Relaxed structures: Pm-3m FeCo(110) on P-62m TaN(10-10)

4 cells of FeCo(110) on 3 of TaN(10-10), with [001] along [0001]; the film is strained by +2.7% and −2.6% in the plane and −0.1% along its normal. The learned potential PET-MAD placed the film on the substrate, for up to three pairs of terminations. DFT then relaxed up to 6 Å on each side of the interface, with the rest of the substrate held and the rest of the film rigid, and the same atoms of each slab alone.

The strained slab of Pm-3m FeCo(110) alone (24 Co and 24 Fe atoms), relaxed in r2SCAN+rVV10:
48
Lattice="2.905 0 0 0 15.5782 0 0 0 23.04" pbc="T T F"
Fe 2.58 2.381 6.546
Fe 2.58 6.276 6.546
Fe 2.58 10.17 6.546
Fe 2.58 14.065 6.546
Co 1.127 0.434 6.655
Co 1.127 4.329 6.655
Co 1.127 8.223 6.655
Co 1.127 12.118 6.655
Fe 2.58 0.434 8.536
Fe 2.58 4.329 8.536
Fe 2.58 8.223 8.536
Fe 2.58 12.118 8.536
Co 1.127 2.381 8.556
Co 1.127 6.276 8.556
Co 1.127 10.17 8.556
Co 1.127 14.065 8.556
Co 1.127 0.434 10.541
Fe 2.58 2.381 10.536
Co 1.127 4.328 10.541
Fe 2.58 6.276 10.536
Co 1.127 8.223 10.541
Fe 2.58 10.17 10.536
Co 1.127 12.118 10.541
Fe 2.58 14.065 10.536
Fe 2.58 0.434 12.519
Co 1.127 2.381 12.519
Fe 2.58 4.328 12.519
Co 1.127 6.276 12.519
Fe 2.58 8.223 12.519
Co 1.127 10.17 12.519
Fe 2.58 12.118 12.519
Co 1.127 14.065 12.519
Co 1.127 0.434 14.518
Fe 2.58 2.381 14.518
Co 1.127 4.328 14.518
Fe 2.58 6.276 14.518
Co 1.127 8.223 14.518
Fe 2.58 10.17 14.518
Co 1.127 12.118 14.518
Fe 2.58 14.065 14.518
Fe 2.58 0.434 16.516
Co 1.127 2.381 16.516
Fe 2.58 4.328 16.516
Co 1.127 6.276 16.516
Fe 2.58 8.223 16.516
Co 1.127 10.17 16.516
Fe 2.58 12.118 16.516
Co 1.127 14.065 16.516

The interface (24 Co, 24 Fe, 27 N and 27 Ta atoms), relaxed in r2SCAN+rVV10:
102
Lattice="2.905 0 0 0 15.5782 0 0 0 38.4" pbc="T T F"
N 0.005 4.114 7.124
N 0.005 9.307 7.124
N 0.005 14.5 7.124
Ta 1.457 2.806 7.505
Ta 1.457 7.998 7.505
Ta 1.457 13.191 7.505
Ta 0.001 0.018 8.78
Ta 0.001 5.21 8.78
Ta 0.001 10.403 8.78
N 0.004 2.041 8.869
N 0.004 7.234 8.869
N 0.004 12.427 8.869
Ta 1.454 2.601 10.372
Ta 1.454 7.793 10.372
Ta 1.454 12.986 10.372
N 0.001 4.197 10.575
N 0.001 9.389 10.575
N 0.001 14.582 10.575
N 0.001 1.585 11.601
N 0.001 6.778 11.601
N 0.001 11.97 11.601
Ta 1.453 0.003 11.842
Ta 1.453 5.196 11.842
Ta 1.453 10.388 11.842
Ta 0 2.596 13.355
N 0 4.636 13.355
Ta 0 7.789 13.355
N 0 9.829 13.355
Ta 0 12.982 13.355
N 0 15.021 13.355
Ta 1.453 0.006 14.859
Ta 1.452 5.179 14.868
Ta 1.452 10.37 14.862
N 0 1.577 15.102
N 0 6.752 15.1
N 0 11.95 15.094
N 0 4.186 16.136
N 0 9.357 16.102
N 0 14.592 16.112
Ta 1.452 2.59 16.332
Ta 1.452 7.756 16.326
Ta 1.453 12.991 16.295
N 0 2.011 17.798
N 2.904 7.167 17.809
N 0.001 12.444 17.768
Ta 0 10.416 17.872
Ta 0.001 15.562 17.945
Ta 2.905 5.136 17.975
Ta 1.451 7.876 19.233
Ta 1.454 13.038 19.196
Ta 1.453 2.542 19.271
N 2.905 9.315 19.494
N 0 4.05 19.729
N 0.001 14.451 19.679
Fe 1.456 15.42 20.952
Co 0.005 5.63 21.157
Fe 1.457 11.308 21.256
Co 0.004 1.7 21.427
Fe 1.458 3.724 21.427
Co 0.004 9.341 21.392
Co 0.003 13.268 21.385
Fe 1.46 7.373 21.649
Co 0.004 15.268 23.242
Fe 1.457 1.622 23.329
Fe 1.458 5.494 23.336
Co 0.005 11.363 23.315
Fe 1.457 13.334 23.303
Co 0.005 3.571 23.393
Fe 1.458 9.435 23.365
Co 0.006 7.473 23.482
Co 0.005 1.618 25.328
Fe 1.458 3.571 25.345
Fe 1.457 11.378 25.317
Co 0.005 13.318 25.312
Fe 1.457 15.26 25.282
Co 0.005 5.515 25.35
Fe 1.458 7.469 25.383
Co 0.005 9.432 25.353
Fe 1.458 1.631 27.322
Co 0.005 3.578 27.322
Fe 1.458 5.526 27.322
Co 0.005 7.473 27.322
Fe 1.458 9.42 27.322
Co 0.005 11.367 27.322
Fe 1.458 13.315 27.322
Co 0.005 15.262 27.322
Co 0.005 1.631 29.32
Fe 1.458 3.578 29.32
Co 0.005 5.526 29.32
Fe 1.458 7.473 29.32
Co 0.005 9.42 29.32
Fe 1.458 11.367 29.32
Co 0.005 13.315 29.32
Fe 1.458 15.262 29.32
Fe 1.458 1.631 31.319
Co 0.005 3.578 31.319
Fe 1.458 5.526 31.319
Co 0.005 7.473 31.319
Fe 1.458 9.42 31.319
Co 0.005 11.367 31.319
Fe 1.458 13.315 31.319
Co 0.005 15.262 31.319

The interface (24 Co, 24 Fe, 27 N and 27 Ta atoms), relaxed in r2SCAN+rVV10:
102
Lattice="2.905 0 0 0 15.5782 0 0 0 38.4" pbc="T T F"
Ta 0.007 2.646 7.173
Ta 0.007 7.839 7.173
Ta 0.007 13.032 7.173
N 0.003 4.528 7.311
N 0.003 9.721 7.311
N 0.003 14.913 7.311
Ta 1.456 5.159 8.667
Ta 1.456 10.351 8.667
Ta 1.456 15.544 8.667
N 0.003 1.628 8.893
N 0.003 6.821 8.893
N 0.003 12.014 8.893
N 0.003 4.198 9.979
N 0.003 9.39 9.979
N 0.003 14.583 9.979
Ta 1.455 2.612 10.202
Ta 1.455 7.804 10.202
Ta 1.455 12.997 10.202
Ta 0.002 0.012 11.718
N 0.002 2.032 11.697
Ta 0.002 5.205 11.718
N 0.002 7.225 11.697
Ta 0.002 10.397 11.718
N 0.002 12.417 11.697
Ta 1.452 2.596 13.209
Ta 1.452 7.789 13.209
Ta 1.452 12.982 13.209
N 0 4.173 13.476
N 0 9.366 13.476
N 0 14.559 13.476
N 0 1.572 14.422
N 0 6.775 14.439
N 0 11.962 14.444
Ta 1.452 5.2 14.716
Ta 1.452 10.387 14.724
Ta 1.453 15.574 14.702
Ta 0 2.599 16.173
N 0 4.641 16.209
Ta 0 7.792 16.206
N 0 9.839 16.229
Ta 0 12.969 16.218
N 0 15.007 16.186
Ta 1.453 0.008 17.674
Ta 1.453 5.207 17.719
Ta 1.452 10.414 17.742
N 0 1.558 17.931
N 0 6.749 17.973
N 0 11.97 18.005
N 0 4.173 18.933
Ta 1.453 2.639 19.03
N 2.904 9.382 18.991
N 0.001 14.662 18.957
Ta 1.452 7.849 19.075
Ta 1.453 13.072 19.147
Fe 0.002 0.232 20.836
Fe 0.002 4.321 20.986
Co 1.456 10.25 21.093
Co 1.455 6.288 21.231
Co 1.456 2.244 21.339
Fe 0.002 8.243 21.255
Fe 0.003 12.172 21.273
Co 1.455 14.026 21.525
Co 1.455 4.29 23.131
Fe 0.003 10.162 23.132
Co 1.456 0.407 23.218
Fe 0.003 2.338 23.204
Fe 0.003 6.232 23.158
Co 1.455 8.212 23.199
Co 1.455 12.086 23.272
Fe 0.003 14.059 23.323
Fe 0.003 4.307 25.149
Fe 0.003 0.425 25.183
Co 1.456 2.369 25.19
Co 1.456 6.249 25.167
Fe 0.003 8.195 25.178
Co 1.456 10.136 25.178
Fe 0.003 12.076 25.209
Co 1.456 14.041 25.245
Co 1.456 0.408 27.176
Fe 0.003 2.355 27.176
Co 1.456 4.303 27.176
Fe 0.003 6.25 27.176
Co 1.456 8.197 27.176
Fe 0.003 10.144 27.176
Co 1.456 12.092 27.176
Fe 0.003 14.039 27.176
Fe 0.003 0.408 29.174
Co 1.456 2.355 29.174
Fe 0.003 4.303 29.174
Co 1.456 6.25 29.174
Fe 0.003 8.197 29.174
Co 1.456 10.144 29.174
Fe 0.003 12.092 29.174
Co 1.456 14.039 29.174
Co 1.456 0.408 31.173
Fe 0.003 2.355 31.173
Co 1.456 4.303 31.173
Fe 0.003 6.25 31.173
Co 1.456 8.197 31.173
Fe 0.003 10.144 31.173
Co 1.456 12.092 31.173
Fe 0.003 14.039 31.173
